Relaxed point defects in LaSr2Ta3O11 (Imm2)

Each is one defect in a periodic cell, named by the atoms that it adds and removes. Nearby atoms may have rearranged, and its site needn't be the most stable one. Unless it was free, the lattice is the bulk crystal's, which may come from another functional.

One O vacancy (La4O43Sr8Ta12, charge +2), loosely relaxed in r2SCAN:
67
Lattice="-7.9745 5.6492 0 7.9745 5.6492 0 1.9936 2.8246 -10.5629" pbc="T T T"
O 0.046 5.396 -10.465
Ta -1.963 5.637 -10.538
Ta 5.968 5.645 -10.544
O 3.921 5.76 -10.525
Sr 4.033 8.502 -10.531
Sr -0.035 8.552 -10.533
O 1.87 7.079 -9.32
O 1.903 12.858 -9.318
O -1.88 7.011 -9.152
O -2.094 9.789 -9.242
O 5.861 9.784 -9.245
O 2.103 9.904 -9.154
O 6.123 7.003 -9.149
O 8.04 8.714 -7.964
O 4.01 8.233 -7.851
O -4.053 8.338 -7.933
O -0.013 8.609 -7.843
Ta 2.003 8.434 -7.721
Ta -2.023 8.452 -7.711
Ta 5.992 8.458 -7.711
Ta 1.961 2.637 -7.607
Sr -0.02 5.598 -6.57
Sr -0.047 11.082 -6.616
O 2.088 4.151 -6.462
O -2.044 4.138 -6.364
Sr -3.961 5.663 -6.355
Sr 4.024 5.772 -6.385
O -2.1 9.778 -6.353
O 2.076 9.78 -6.355
O -6.131 7.072 -6.264
O -1.98 7.149 -6.299
O 1.927 7.137 -6.349
O 6.172 7.158 -6.295
O -0.051 4.418 -4.313
La -2.029 8.46 -4.292
La 6.044 8.465 -4.291
La 2.041 8.642 -4.3
O -0.067 10.069 -4.259
La 1.994 3.083 -4.212
O 4.062 4.305 -4.155
O 3.948 7.093 -4.165
O 4.095 9.942 -4.153
O -4.117 7.089 -4.148
O 0.087 7.224 -4.119
O 0.141 1.616 -3.757
Ta -0.001 5.78 -2.935
O 1.979 5.464 -2.783
Ta -3.982 5.691 -2.832
Ta 4.002 5.71 -2.832
O -1.981 5.928 -2.796
Ta 0.017 11.27 -2.795
O -5.966 5.381 -2.689
O 5.989 5.823 -2.706
O -0.22 4.094 -1.619
O -0.141 9.768 -1.452
O -3.774 4.293 -1.292
O 4.03 4.293 -1.302
O -4.122 7.012 -1.329
O 3.869 7.025 -1.341
O 0.112 6.858 -1.234
O 0.097 1.114 -0.915
Ta -0.033 2.937 -0.223
Sr -5.884 5.54 -0.006
Sr 5.93 5.579 -0.024
O -2.001 8.316 -0.003
Ta 0.012 8.451 -0.005
O 2.007 8.604 -0.029

One La vacancy (La3O44Sr8Ta12, charge -3), loosely relaxed in r2SCAN:
67
Lattice="-7.9745 5.6492 0 7.9745 5.6492 0 1.9936 2.8246 -10.5629" pbc="T T T"
Ta 2.004 5.629 -10.545
O 3.989 5.644 -10.515
O 1.992 4.148 -9.318
O 1.988 12.793 -9.32
O -1.967 7.088 -9.211
O 1.989 7.078 -9.189
O 5.965 7.097 -9.227
O -1.971 9.85 -9.223
O 1.986 9.876 -9.178
O 5.969 9.858 -9.214
O -3.97 8.463 -7.892
O 0.011 8.484 -7.861
O 3.977 8.477 -7.879
O 7.957 8.461 -7.883
Ta 1.989 2.812 -7.658
Ta -2.001 8.465 -7.729
Ta 1.991 8.484 -7.692
Ta 5.983 8.479 -7.73
O 1.991 4.273 -6.536
O -5.976 7.014 -6.525
O 5.953 7.144 -6.356
O -1.989 9.802 -6.354
Sr 0.009 11.314 -6.366
O -2.005 4.149 -6.342
Sr 0.016 5.625 -6.309
Sr 3.967 5.627 -6.339
Sr -3.992 5.674 -6.331
O -1.97 7.149 -6.339
O 1.989 7.17 -6.285
O 2.007 9.787 -6.286
La -2.029 8.493 -4.311
La 6.033 8.46 -4.314
O -0.129 4.327 -4.187
O 4.097 4.326 -4.208
O -3.851 6.972 -4.201
O 7.848 6.958 -4.244
O 3.998 7.071 -4.15
La 1.988 8.48 -4.248
O -0.01 9.884 -4.194
O -0.018 7.077 -4.127
O 4.01 9.874 -4.145
Ta 3.97 5.607 -2.871
Ta -3.999 5.69 -2.867
Ta 0.012 11.341 -2.888
Ta 0.006 5.606 -2.842
O -5.98 5.509 -2.745
O 5.98 5.643 -2.666
O 1.995 5.794 -2.722
O -1.997 5.643 -2.626
O 0.038 1.369 -1.379
O -0.027 9.886 -1.389
O -3.972 4.286 -1.308
O 0.053 4.304 -1.307
O 3.946 4.297 -1.325
O -4.036 7 -1.321
O -0.029 6.99 -1.283
O 4.026 7.015 -1.314
O -1.976 2.827 -0.019
Ta 3.973 2.823 -0.007
Sr -6.008 5.635 -0.005
Sr -1.986 5.649 -0.005
Sr 6.005 5.646 -0.017
Sr 1.98 5.666 -0.002
O -2.018 8.476 -0.018
Ta -0.009 8.493 -0.014
O 1.996 8.47 -0.021
Ta 3.994 8.473 -0.03

One Ta vacancy (La4O44Sr8Ta11, charge -5), loosely relaxed in r2SCAN:
67
Lattice="-7.9745 5.6492 0 7.9745 5.6492 0 1.9936 2.8246 -10.5629" pbc="T T T"
Sr 8.147 8.872 -10.552
Ta -1.928 11.298 -10.556
O 3.929 11.324 -10.558
Ta 5.916 11.295 -10.559
Sr 0.177 8.072 -10.546
Sr 3.813 8.068 -10.539
Sr -4.152 8.862 -10.541
O -2.017 7.099 -9.189
O 6.053 7.104 -9.186
O -1.924 9.851 -9.181
O 1.991 9.884 -9.165
O 5.939 9.86 -9.176
O 1.968 12.703 -9.162
O 1.988 4.087 -9.121
O 1.978 7.198 -9.108
O -3.97 8.461 -7.806
O -0.011 8.481 -7.756
O 4.006 8.468 -7.799
O 7.961 8.482 -7.766
Ta 1.995 2.858 -7.744
Ta 1.998 8.434 -7.735
Ta -1.992 8.472 -7.731
Ta 5.985 8.474 -7.732
Sr -4.009 5.648 -6.377
Sr 3.965 5.65 -6.358
Sr 0.029 5.658 -6.383
Sr 0.026 11.279 -6.396
O 2.011 4.141 -6.268
O -1.991 4.158 -6.316
O -5.972 7.123 -6.262
O -1.988 7.132 -6.326
O 5.96 7.139 -6.319
O 2.008 7.155 -6.26
O -2.022 9.807 -6.322
O 2.01 9.821 -6.26
La 1.989 2.778 -4.323
O 7.95 7.048 -4.25
La -1.945 8.463 -4.317
La 1.95 8.516 -4.304
La 5.991 8.47 -4.318
O -0.005 4.24 -4.248
O 4 4.238 -4.174
O -3.96 7.052 -4.18
O -0.003 7.073 -4.222
O 3.993 7.058 -4.172
O -0.028 9.873 -4.23
O 4.014 9.89 -4.178
O 2.007 5.595 -2.856
O -5.969 5.688 -2.894
Ta -3.98 5.646 -2.818
O -2.001 5.603 -2.825
Ta 0.008 5.591 -2.821
Ta 3.982 5.646 -2.817
O 5.967 5.703 -2.819
Ta -0.005 11.347 -2.819
O 0.026 1.236 -1.418
O -4.114 4.308 -1.364
O 4.086 4.303 -1.357
O 0.01 4.409 -1.414
O -3.901 6.992 -1.361
O 0.024 7.047 -1.398
O 0.012 9.893 -1.407
O 3.854 6.982 -1.348
O -2.209 2.823 -0.121
O 2.207 2.821 -0.053
O -1.933 8.465 -0.042
Ta 0.001 8.467 -0.004

One interstitial O atom (La4O45Sr8Ta12, charge -2), loosely relaxed in r2SCAN:
69
Lattice="-7.9745 5.6492 0 7.9745 5.6492 0 1.9936 2.8246 -10.5629" pbc="T T T"
Ta 1.993 11.302 -10.553
O 3.976 5.46 -10.473
Ta 5.965 5.651 -10.549
O 3.978 11.11 -10.476
Sr -0.01 8.51 -10.425
O -2.108 7.191 -9.288
O 2.091 7.194 -9.286
O 5.859 7.164 -9.295
O 2.101 12.8 -9.269
O 1.798 4.276 -9.203
O 6.164 9.928 -9.217
O -1.76 9.965 -9.116
O 1.726 9.982 -9.088
O 7.962 8.293 -7.888
O -3.995 8.697 -7.898
O 3.973 8.725 -7.924
Ta 1.97 2.885 -7.757
O -0.006 8.24 -7.812
Ta 5.974 8.534 -7.753
Ta -2.011 8.498 -7.697
Ta 1.998 8.517 -7.709
Sr -0.015 11.4 -6.477
O -1.931 4.197 -6.364
O 1.91 4.174 -6.357
Sr -4.029 5.622 -6.36
Sr 3.991 5.585 -6.421
Sr 0.011 5.791 -6.372
O -5.945 7.184 -6.372
O 5.883 7.171 -6.43
O -1.931 9.851 -6.358
O -2.1 7.185 -6.328
O 2.113 7.171 -6.343
O 1.921 9.804 -6.306
La 1.958 2.795 -4.3
La 2.02 8.45 -4.255
La 5.978 8.561 -4.288
O 3.887 4.289 -4.232
O 0.034 4.366 -4.2
O -4.065 7.057 -4.168
O 0.051 7.075 -4.19
O 4.057 7.076 -4.161
O 7.899 7.067 -4.205
La -2.007 8.606 -4.229
O 0.068 9.93 -4.2
O 3.95 9.995 -4.212
Ta 3.911 5.662 -2.861
Ta 0.058 11.308 -2.87
O 5.969 5.441 -2.751
Ta -3.725 5.7 -2.816
Ta -0.272 5.7 -2.823
O -6.003 5.847 -2.759
O 1.992 5.872 -2.757
O -1.996 6.818 -2.758
O -2 4.573 -2.563
O -4.281 4.218 -1.417
O 0.276 4.225 -1.412
O 3.816 4.201 -1.409
O 0.146 9.865 -1.387
O -0.142 1.338 -1.309
O 4.11 6.978 -1.304
O -4.008 6.866 -1.172
O -0.001 6.866 -1.154
Ta -0.009 2.877 -0.051
O -2 3.078 -0.052
Sr -5.994 5.661 -0.076
Sr 1.999 5.661 -0.08
O -2.004 8.643 -0.101
Ta -3.995 2.871 -0.042
Sr 5.971 5.65 -0.046

One interstitial O atom (La4O45Sr8Ta12, charge -1, atomic moments summing to 0.9 μB), loosely relaxed in r2SCAN:
69
Lattice="-7.9745 5.6492 0 7.9745 5.6492 0 1.9936 2.8246 -10.5629" pbc="T T T"
O 3.997 5.424 -10.471
Ta 5.971 5.665 -10.536
O 3.958 11.077 -10.471
Ta 1.984 11.316 -10.533
Sr -0.004 8.51 -10.406
O -2.108 7.204 -9.314
O 2.087 7.196 -9.31
O 5.863 7.181 -9.304
O 2.096 12.816 -9.273
O 1.796 4.291 -9.194
O 6.171 9.956 -9.191
O -1.752 9.98 -9.096
O 1.726 9.978 -9.096
O 7.96 8.301 -7.881
O -3.996 8.699 -7.895
O 3.975 8.714 -7.932
O -0.004 8.232 -7.797
Ta 1.964 2.901 -7.737
Ta -2.011 8.509 -7.708
Ta 2.001 8.52 -7.7
Ta 5.973 8.553 -7.742
Sr -0.013 11.407 -6.469
O -1.939 4.21 -6.358
Sr 3.995 5.598 -6.421
Sr -4.025 5.653 -6.365
Sr 0.002 5.821 -6.378
O -5.954 7.2 -6.363
O 5.889 7.196 -6.397
O 1.901 4.193 -6.344
O -2.105 7.198 -6.326
O 2.126 7.178 -6.344
O -1.932 9.839 -6.334
O 1.936 9.815 -6.306
La 1.939 2.839 -4.285
La -2.003 8.588 -4.274
La 5.978 8.557 -4.313
O 3.918 4.303 -4.236
O -0.038 4.357 -4.203
O 0.145 7.121 -4.172
O 7.893 7.077 -4.172
La 2.038 8.479 -4.25
O 0.046 9.941 -4.201
O 4.016 10 -4.218
O -4.158 7.116 -4.129
O 4.065 7.089 -4.122
O -1.995 6.456 -3.209
Ta 0.031 11.298 -2.852
Ta 3.945 5.649 -2.843
Ta -3.887 5.699 -2.824
Ta -0.109 5.7 -2.835
O -5.993 5.822 -2.758
O 1.984 5.847 -2.765
O 5.969 5.445 -2.733
O -2.006 4.725 -2.279
O -4.365 4.15 -1.466
O 0.357 4.174 -1.451
O 3.797 4.172 -1.428
O 0.158 9.855 -1.396
O -0.123 1.313 -1.294
O 4.083 6.933 -1.271
O -3.897 6.856 -1.189
O -0.105 6.88 -1.197
O -2.004 3.066 -0.113
Sr -6.004 5.661 -0.054
Sr 1.992 5.664 -0.058
O -2.005 8.674 -0.096
Ta -4.009 2.866 -0.045
Ta 0.004 2.872 -0.049
Sr 5.977 5.671 -0.002

One interstitial Sr atom (La4O44Sr9Ta12, charge +2), loosely relaxed in r2SCAN:
69
Lattice="-7.9745 5.6492 0 7.9745 5.6492 0 1.9936 2.8246 -10.5629" pbc="T T T"
Sr 7.945 8.501 -10.556
Ta 1.982 5.656 -10.522
Sr -3.961 8.463 -10.497
O 5.923 7.039 -9.296
O -2.15 7.066 -9.269
O 2.174 7.102 -9.257
O 6.113 9.839 -9.261
O -1.813 9.857 -9.301
O 1.749 9.857 -9.259
O 1.888 4.237 -9.152
O 2.051 12.609 -9.141
Sr -0.083 11.355 -8.39
O 0.003 8.201 -7.961
O 7.972 8.315 -7.945
O -3.979 8.608 -7.865
O 3.972 8.643 -7.903
Ta -1.984 8.414 -7.758
Ta 5.948 8.473 -7.756
Ta 1.983 2.815 -7.705
Ta 1.967 8.441 -7.733
Sr 4.03 5.543 -6.493
Sr -4.046 5.587 -6.497
Sr 0.004 5.671 -6.506
O -1.968 4.146 -6.379
O -2.065 7.138 -6.376
O 2.07 7.11 -6.371
O 6.045 7.11 -6.418
O -1.781 9.8 -6.414
O 1.804 9.782 -6.392
O 1.962 4.107 -6.321
O -6.037 7.121 -6.293
Sr 0.027 11.317 -5.682
La 2.039 2.789 -4.266
La 1.983 8.27 -4.29
La -1.987 8.473 -4.314
La 5.973 8.622 -4.319
O 3.837 9.873 -4.255
O 0.086 4.23 -4.241
O 3.991 4.251 -4.248
O -3.92 7.008 -4.211
O -0.094 6.988 -4.245
O 4.124 7.03 -4.232
O 7.866 7.127 -3.904
O 0.095 9.815 -3.905
Ta -4.023 5.591 -2.918
Ta 0.005 5.583 -2.911
Ta 4.024 5.66 -2.915
O 2.002 5.874 -2.873
O -2.001 5.345 -2.841
O 5.983 5.394 -2.683
O -5.979 5.888 -2.733
Ta 0.001 11.308 -2.635
O 3.722 4.239 -1.466
O -4.139 4.248 -1.387
O 0.162 4.252 -1.384
O -3.801 6.976 -1.428
O -0.14 6.997 -1.416
O 4.122 6.978 -1.378
O -0.165 1.3 -1.192
O 0.231 9.986 -1.196
Ta -4.064 8.443 -0.216
O -1.999 8.676 -0.162
O 1.988 2.586 -0.074
Sr -2.007 5.587 -0.103
Ta 0.077 8.409 -0.104
O -1.99 3 -0.029
Sr 2.013 5.616 -0.048
O 1.997 8.212 -0.045
Ta 4.006 8.45 -0.041

One interstitial La atom (La5O44Sr8Ta12, charge +3), relaxed in r2SCAN:
69
Lattice="-7.9745 5.6492 0 7.9745 5.6492 0 1.9936 2.8246 -10.5629" pbc="T T T"
Sr 4.002 8.545 -10.501
Ta 1.972 11.405 -10.537
O -1.757 7.166 -9.316
O 1.704 7.195 -9.262
O 6.064 7.198 -9.331
O -2.142 9.906 -9.32
O 5.86 10.019 -9.261
O 1.87 12.917 -9.33
O 2.066 4.429 -9.186
O 2.141 10.039 -9.144
Sr -0.064 5.641 -8.389
O 7.959 8.7 -8.023
O -0.025 8.833 -7.977
O 3.961 8.349 -7.888
O -4.007 8.383 -7.921
Ta 5.968 8.505 -7.754
Ta -2.03 8.575 -7.756
Ta 1.967 2.875 -7.735
Ta 1.968 8.551 -7.724
Sr -3.957 5.738 -6.523
Sr 3.901 5.762 -6.513
Sr -0.008 11.25 -6.516
O -1.935 4.196 -6.403
O -6.051 7.199 -6.417
O -1.814 7.18 -6.437
O 1.764 7.197 -6.405
O 6.024 7.167 -6.418
O -2.108 9.842 -6.377
O 1.901 4.21 -6.338
O 2.072 9.848 -6.318
Sr -0.021 5.651 -5.689
La 1.971 2.87 -4.301
O -4.039 7.081 -4.294
O 3.844 7.056 -4.267
La 5.97 8.319 -4.307
La -2.013 8.483 -4.316
La 2.025 8.674 -4.288
O -0.093 9.947 -4.283
O 4.001 4.278 -4.245
O 8.051 7.059 -4.226
O 4.148 9.946 -4.178
O -0.136 4.219 -3.888
O 0.09 7.177 -3.929
Ta -3.965 5.732 -2.931
Ta 3.965 5.653 -2.942
O 5.96 5.941 -2.861
Ta -0.002 11.287 -2.934
O -5.979 5.438 -2.85
O 1.979 5.445 -2.705
Ta 0.026 5.728 -2.656
O -2.01 6.02 -2.684
O 0.18 1.398 -1.396
O 4.195 4.326 -1.435
O -3.82 4.423 -1.36
O -4.191 7.111 -1.421
O 3.784 7.081 -1.448
O -0.21 9.941 -1.444
O -0.277 4.416 -1.22
O 0.124 6.998 -1.164
O -2.017 2.65 -0.158
Ta 3.894 8.519 -0.205
Ta 0.062 2.839 -0.139
Ta 3.973 2.911 -0.078
O 1.972 3.136 -0.104
Sr -5.973 5.707 -0.055
Sr 5.956 5.679 -0.132
O 1.972 8.779 -0.115
La -2.048 5.774 -0.004
O -2.01 8.299 -0.023

One interstitial La atom (La5O44Sr8Ta12, charge +2, atomic moments summing to 0.8 μB), loosely relaxed in r2SCAN:
69
Lattice="-7.9745 5.6492 0 7.9745 5.6492 0 1.9936 2.8246 -10.5629" pbc="T T T"
O -0.023 11.165 -10.552
Sr 4.006 8.542 -10.501
Ta 1.972 11.394 -10.546
O -1.744 7.175 -9.321
O 1.706 7.207 -9.274
O 6.048 7.213 -9.315
O -2.156 9.908 -9.308
O 1.889 12.945 -9.326
O 2.081 4.435 -9.177
O 5.853 10.021 -9.248
O 2.154 10.051 -9.124
Sr -0.053 5.645 -8.39
O 7.956 8.72 -8.01
O -0.022 8.843 -7.984
O -3.993 8.384 -7.902
O 3.954 8.356 -7.874
Ta 1.969 2.867 -7.754
Ta 5.971 8.507 -7.76
Ta -2.027 8.577 -7.761
Ta 1.969 8.56 -7.728
Sr -3.958 5.734 -6.508
Sr 3.9 5.76 -6.498
Sr -0.008 11.258 -6.507
O -1.942 4.203 -6.392
O -6.05 7.201 -6.42
O -1.814 7.183 -6.432
O 1.76 7.2 -6.409
O 6.023 7.171 -6.412
O -2.097 9.848 -6.378
O 1.903 4.221 -6.34
O 2.062 9.853 -6.314
Sr -0.023 5.652 -5.687
La 1.968 2.895 -4.317
O 4.014 4.277 -4.252
O -4.047 7.086 -4.294
O 3.839 7.059 -4.264
La 5.967 8.338 -4.306
La -2.015 8.487 -4.324
La 2.023 8.682 -4.284
O -0.099 9.948 -4.29
O 8.055 7.058 -4.23
O 4.132 9.939 -4.191
O -0.128 4.201 -3.908
O 0.094 7.185 -3.925
Ta -3.971 5.738 -2.928
Ta 3.952 5.655 -2.933
O 5.962 5.939 -2.856
Ta -0.007 11.289 -2.933
O -5.986 5.423 -2.846
O 1.982 5.423 -2.717
Ta 0.013 5.729 -2.655
O -2.012 6.009 -2.726
O -0.206 9.925 -1.455
O 0.181 1.379 -1.389
O 4.191 4.315 -1.441
O -3.796 4.398 -1.381
O -4.173 7.08 -1.412
O 3.788 7.06 -1.439
O -0.305 4.385 -1.248
O 0.117 6.972 -1.152
Ta 3.894 8.521 -0.202
O -2.011 2.616 -0.145
Ta 0.063 2.84 -0.142
Ta 3.978 2.908 -0.075
O 1.963 3.138 -0.117
Sr 5.958 5.658 -0.128
O 1.988 8.78 -0.121
Sr -5.982 5.694 -0.048
La -2.052 5.809 -0.029

One interstitial Ta atom (La4O44Sr8Ta13, charge +5), loosely relaxed in r2SCAN:
69
Lattice="-7.9745 5.6492 0 7.9745 5.6492 0 1.9936 2.8246 -10.5629" pbc="T T T"
Ta 5.941 5.651 -10.551
Sr -4.003 8.493 -10.555
O -0.019 5.472 -10.475
Ta 5.982 11.275 -10.54
O 6.006 7.167 -9.362
O 2.147 9.841 -9.257
O 1.997 12.774 -9.326
O 2.099 4.22 -9.232
O 1.941 7.006 -9.198
O -1.973 7.099 -9.231
O 5.819 9.9 -9.175
O -2.131 9.965 -9.103
O -0.004 8.509 -8.093
O 7.97 8.413 -7.915
Ta 2.018 8.474 -7.858
Ta -2.007 8.53 -7.802
Ta 2.024 2.792 -7.723
O 3.922 8.295 -7.748
O -3.92 8.377 -7.715
Ta 5.952 8.436 -7.712
Sr -0.005 5.467 -7.57
Sr 0.027 11.541 -6.654
O -1.964 4.122 -6.404
O 1.924 4.171 -6.429
Sr 3.772 5.811 -6.363
O -5.893 7.145 -6.364
O -1.446 7.147 -6.377
O 1.462 7.125 -6.436
O 5.906 7.093 -6.365
O -1.471 9.61 -6.27
O 1.519 9.596 -6.311
Sr -3.77 5.822 -6.233
Ta 0.038 8.331 -5.68
La 1.998 2.982 -4.361
O 8.083 6.981 -4.268
La 5.913 8.398 -4.347
O 4.107 4.285 -4.236
O 4.053 9.96 -4.168
O -0.138 4.194 -4.121
O 3.757 7.118 -4.106
O 0.114 7.201 -4.076
O -0.016 9.711 -4.132
O -4.027 7.139 -4.019
La -2.153 8.498 -2.98
Ta -0.019 5.561 -2.874
Ta 3.968 5.645 -2.927
O 5.973 5.831 -2.868
Ta -0.016 11.328 -2.932
O 1.981 5.377 -2.793
Ta -4.004 5.643 -2.841
La 2.086 8.484 -2.846
O -1.971 5.955 -2.698
O -6.003 5.368 -2.633
O 4.283 4.128 -1.499
O -0.305 9.784 -1.508
O 0.051 1.291 -1.378
O -3.834 4.146 -1.44
O 0.279 7.082 -1.434
O -0.157 4.329 -1.315
O 3.759 6.97 -1.344
O -4.039 6.925 -1.238
O 1.989 8.721 -0.27
O 1.991 2.941 -0.152
Ta 0.015 2.781 -0.058
Sr -2.02 5.601 -0.058
O -1.981 8.243 -0.081
Sr 1.978 5.596 -0.032
Sr 5.986 5.634 -0.036
Ta -0.019 8.48 -0.014

O in place of one Sr atom (La4O45Sr7Ta12, charge -2), loosely relaxed in r2SCAN:
68
Lattice="-7.9745 5.6492 0 7.9745 5.6492 0 1.9936 2.8246 -10.5629" pbc="T T T"
Ta 5.919 5.696 -10.553
O 0.075 5.911 -10.554
Sr -0.059 8.488 -10.553
O 4.007 5.328 -10.537
Sr -4.004 8.42 -10.533
Sr 7.954 8.411 -10.533
Ta 1.989 11.214 -10.542
Ta 5.941 11.241 -10.547
O 0.02 11.478 -10.536
Ta 2.004 5.659 -10.432
O 1.821 9.726 -9.262
O 1.841 4.058 -9.25
O -2.118 7.117 -9.239
O 5.902 7.09 -9.203
O -1.814 9.883 -9.188
O 6.285 9.942 -9.133
O 2.19 12.597 -9.122
O 2.14 6.648 -8.681
O 0.007 8.224 -7.851
O -3.981 8.666 -7.87
O 7.995 8.194 -7.833
Ta 5.934 8.482 -7.75
O 3.996 8.686 -7.792
Ta 1.969 2.78 -7.713
Ta 2.019 8.425 -7.73
Ta -1.997 8.488 -7.731
Sr 0.037 5.789 -6.566
Sr 3.935 5.624 -6.519
O 1.922 4.134 -6.369
O -1.883 4.194 -6.362
Sr -3.986 5.572 -6.448
O 1.902 9.797 -6.382
Sr -0.002 11.413 -6.373
O -5.883 7.143 -6.255
O -2.089 7.195 -6.332
O 5.904 7.203 -6.331
O -1.927 9.85 -6.344
O 2.083 7.219 -6.158
La 2 2.806 -4.289
O -0.118 7.091 -4.261
La 2.026 8.475 -4.281
La -2.012 8.676 -4.302
La 6.02 8.658 -4.318
O 0.111 4.342 -4.222
O 3.885 4.357 -4.219
O 3.934 9.983 -4.227
O -3.891 7.126 -4.075
O 4.144 7.135 -4.059
O 7.906 7.091 -4.111
O 0.089 9.935 -4.127
Ta 0.023 5.78 -2.916
O -1.962 5.405 -2.766
O 5.987 5.385 -2.762
Ta -3.974 5.681 -2.806
Ta 3.95 5.704 -2.795
O 1.994 6.008 -2.844
Ta -0.025 11.327 -2.76
O -5.963 5.84 -2.726
O 0.27 4.006 -1.7
O -0.251 7.114 -1.47
O -4.085 4.243 -1.368
O 3.894 4.203 -1.423
O -0.154 1.312 -1.271
O -3.813 6.969 -1.289
O 4.269 7.002 -1.301
O 0.15 9.931 -1.28
O 0.375 4.731 -0.379
O 2.025 8.315 -0.023

O in place of one Sr atom (La4O45Sr7Ta12, charge -4), loosely relaxed in r2SCAN:
68
Lattice="-7.9745 5.6492 0 7.9745 5.6492 0 1.9936 2.8246 -10.5629" pbc="T T T"
Ta 5.935 5.737 -10.517
Sr -4.003 8.531 -10.507
Sr 8.019 8.566 -10.51
O 0.013 11.082 -10.535
Ta 5.932 11.275 -10.502
O 4.001 11.572 -10.524
Sr -0.08 8.54 -10.432
O 2.126 4.248 -9.244
O -2.124 9.862 -9.194
O 2.075 9.873 -9.178
O 5.95 9.894 -9.159
O 1.863 12.789 -9.226
O 6.222 7.036 -9.113
O -1.806 7.072 -9.133
O 1.72 6.946 -9.017
O -3.953 8.291 -7.869
Ta 2.008 2.904 -7.812
O 4.02 8.229 -7.776
Ta 2.053 8.408 -7.795
O -0.005 8.699 -7.786
O 7.99 8.735 -7.82
Ta -1.981 8.502 -7.664
Ta 5.975 8.493 -7.676
Sr 0.043 5.617 -6.496
O 2.162 4.218 -6.366
Sr -4.021 5.745 -6.35
O -6.036 7.224 -6.367
Sr 0.061 11.214 -6.386
O -2.092 4.174 -6.334
Sr 4.039 5.787 -6.323
O -1.929 7.148 -6.272
O 1.946 7.187 -6.281
O 6.135 7.168 -6.28
O -2.056 9.803 -6.284
O 2.09 9.786 -6.319
La 1.995 2.985 -4.368
O 0.014 4.372 -4.4
La 1.964 8.504 -4.306
O 8.155 7.003 -4.154
La -1.9 8.264 -4.175
La 6.107 8.447 -4.154
O 4.16 4.236 -4.068
O -4.056 7.018 -4.137
O 0.094 6.963 -4.077
O 3.905 7.014 -4.126
O -0.075 9.876 -4.139
O 4.089 9.876 -4.077
O 2.026 5.279 -2.78
Ta -4.004 5.627 -2.762
Ta 3.946 5.637 -2.752
Ta -0.016 11.311 -2.778
O -5.964 5.379 -2.697
Ta 0.008 5.446 -2.673
O -1.97 5.81 -2.687
O 6.02 5.964 -2.749
O -0.463 3.421 -2.257
O 0.126 7.243 -1.521
O 3.915 7.084 -1.352
O 0.21 1.265 -1.252
O 4.305 4.306 -1.292
O -4.088 7.048 -1.32
O -0.203 9.956 -1.317
O -3.854 4.352 -1.234
O 0.117 4.964 -0.709
Ta -0.022 3.04 -0.252
O -1.967 2.722 -0.051
O 2.007 2.975 -0.084
Ta -0.002 8.402 -0.044

O in place of one Sr atom (La4O45Sr7Ta12, charge -1, atomic moments summing to 0.9 μB), loosely relaxed in r2SCAN:
68
Lattice="-7.9745 5.6492 0 7.9745 5.6492 0 1.9936 2.8246 -10.5629" pbc="T T T"
Ta 5.913 5.689 -10.557
Ta 1.991 11.217 -10.555
O 3.992 5.293 -10.5
Sr -3.992 8.383 -10.549
Sr 7.951 8.373 -10.541
Sr -0.075 8.512 -10.535
O 4.032 11.129 -10.549
Ta 5.944 11.241 -10.548
Ta 1.995 5.569 -10.329
O -2.062 7.128 -9.258
O 1.815 9.729 -9.274
O 1.789 4.044 -9.225
O 5.911 7.111 -9.245
O -1.833 9.892 -9.189
O 2.153 12.597 -9.156
O 6.35 9.962 -9.126
O 1.999 6.688 -8.71
O -4.008 8.618 -7.896
O 7.994 8.154 -7.832
O -0.005 8.324 -7.822
Ta 5.935 8.48 -7.764
O 3.994 8.689 -7.828
Ta 1.963 2.723 -7.67
Ta -2.011 8.503 -7.728
Ta 2.016 8.486 -7.717
Sr 0.034 5.805 -6.715
O 1.894 4.115 -6.375
O -1.855 4.182 -6.367
Sr -3.947 5.585 -6.424
Sr 3.918 5.641 -6.413
O -2.078 7.194 -6.355
O 5.886 7.2 -6.351
O 1.928 9.84 -6.383
Sr -0.033 11.387 -6.394
O -1.989 9.859 -6.336
O -5.889 7.109 -6.233
O 2.069 7.251 -6.17
La 2.004 2.758 -4.259
O -0.141 7.138 -4.326
La 2.035 8.506 -4.28
La 6.014 8.646 -4.326
La -2.046 8.714 -4.3
O 3.847 4.357 -4.207
O 3.947 9.981 -4.242
O 0.141 4.286 -4.101
O -3.869 7.117 -4.081
O 4.141 7.12 -4.068
O 7.884 7.074 -4.119
O 0.078 9.947 -4.148
Ta -0.015 5.856 -2.999
O 1.969 6.059 -2.855
O -1.948 5.389 -2.765
Ta -3.989 5.672 -2.807
Ta 3.904 5.713 -2.78
O -5.965 5.856 -2.758
Ta -0.05 11.321 -2.774
O 5.973 5.364 -2.744
O 0.332 4.198 -1.502
O -4.108 4.219 -1.392
O 3.826 4.18 -1.443
O -0.235 7.036 -1.439
O -0.136 1.315 -1.263
O -3.83 6.946 -1.29
O 4.267 6.982 -1.287
O 0.176 9.895 -1.314
O 0.815 4.695 -0.349
O -1.871 3.126 -0.061
O -1.983 8.627 -0.021
